Relaxed surfaces of CoAs2 (P21/c)

Miller indices refer to the conventional cell with roughly a = 5.9 Å, b = 5.9 Å, c = 6.0 Å, beta = 116.4°. A slab's termination, or an adsorbate's site, needn't be the most stable one. Unless it was free, the lattice is the bulk crystal's, which may come from another functional.

A (100) slab (16 As and 8 Co atoms), relaxed in r2SCAN+rVV10:
24
Lattice="5.8269 0 0 0 5.9196 0 0 0 22.9475" pbc="T T F"
As 0.806 2.815 7.154
As 2.108 5.775 7.154
Co 0.057 0.745 7.697
Co 2.857 3.704 7.697
As 3.722 1.582 7.861
As 5.019 4.542 7.861
As 0.799 1.469 9.696
As 2.114 4.428 9.696
Co 2.922 2.287 10.027
Co 5.818 5.247 10.027
As 3.684 0.129 10.667
As 5.056 3.088 10.667
As 2.142 2.438 12.281
As 0.771 5.398 12.281
Co 2.905 0.279 12.92
Co 0.009 3.239 12.92
As 5.028 1.098 13.251
As 3.712 4.058 13.251
As 2.105 0.984 15.086
As 0.808 3.944 15.086
Co 5.77 1.822 15.25
Co 2.97 4.782 15.25
As 3.719 2.711 15.794
As 5.021 5.671 15.794

A (001) slab (16 As and 8 Co atoms), relaxed in r2SCAN+rVV10 with the first 12 atoms held:
24
Lattice="5.8269 0 0 0 5.8678 0 0 0 23.2487" pbc="T T F"
As 3.687 1.685 9.672
As 5.042 4.494 9.891
Co 0.006 0.783 10.109
Co 2.919 3.79 10.478
As 2.129 0.079 10.696
As 0.773 2.888 10.915
As 5.053 0.39 12.333
As 3.698 3.199 12.553
Co 2.908 5.356 12.771
Co 5.821 2.495 13.14
As 0.784 4.652 13.358
As 2.14 1.593 13.577
As 5.011 3.063 7.221
As 3.717 0.053 7.269
Co 2.954 2.138 7.608
As 0.809 1.348 7.919
Co 5.751 5.089 7.865
As 2.114 4.253 8.066
As 3.713 4.893 15.182
As 5.018 1.93 15.33
Co 0.076 4.057 15.383
Co 2.873 1.141 15.641
As 0.816 0.216 16.027
As 2.11 3.225 15.98

A (010) slab (16 As and 8 Co atoms), relaxed in r2SCAN+rVV10:
24
Lattice="5.8678 0 0 -2.5893 5.3233 0 0 0 24.3292" pbc="T T F"
As 0.086 1.76 6.957
As 1.426 4.665 7.038
Co 3.888 1.528 7.924
Co -0.516 3.721 7.934
As 1.713 0.708 8.511
As 3.147 3.61 8.517
As 4.522 0.924 9.943
As 0.417 3.351 9.954
Co 0.808 1.141 10.724
Co 2.5 4.179 10.703
As 2.891 1.964 11.479
As -1.209 4.388 11.481
As 0.086 1.726 12.848
As 1.596 4.626 12.85
Co 3.795 1.518 13.627
Co -0.487 3.803 13.606
As 1.712 0.689 14.375
As 3.227 3.586 14.386
As 4.441 0.948 15.812
As 0.419 3.369 15.818
Co 0.779 1.06 16.395
Co 2.593 4.19 16.405
As 2.721 2.004 17.292
As -1.209 4.422 17.372

A (100) slab (24 As and 12 Co atoms), relaxed in r2SCAN+rVV10 with the first 16 atoms held:
36
Lattice="5.8269 0 0 0 5.9196 0 0 0 28.2242" pbc="T T F"
As 3.687 0.1 10.661
As 5.053 3.059 10.661
As 2.14 2.467 12.287
As 0.773 5.427 12.287
Co 2.919 0.295 12.906
Co 5.821 3.255 12.906
As 5.042 1.131 13.283
As 3.698 4.091 13.283
As 2.129 1.043 14.941
As 0.784 4.002 14.941
Co 0.006 1.878 15.318
Co 2.908 4.838 15.318
As 3.687 2.666 15.938
As 5.053 5.626 15.938
As 0.773 2.074 17.563
As 2.14 5.034 17.563
As 0.802 2.789 7.149
As 2.111 5.749 7.149
Co 0.058 0.72 7.7
Co 2.856 3.679 7.7
As 3.72 1.555 7.864
As 5.02 4.515 7.864
As 0.801 1.443 9.694
As 2.113 4.403 9.694
Co 2.922 2.262 10.032
Co 5.818 5.221 10.032
Co 2.905 2.872 18.192
Co 0.008 5.831 18.192
As 3.714 0.73 18.53
As 5.026 3.69 18.53
As 0.806 0.618 20.361
As 2.107 3.578 20.361
Co 2.971 1.454 20.524
Co 5.769 4.414 20.524
As 5.024 2.344 21.076
As 3.716 5.304 21.076
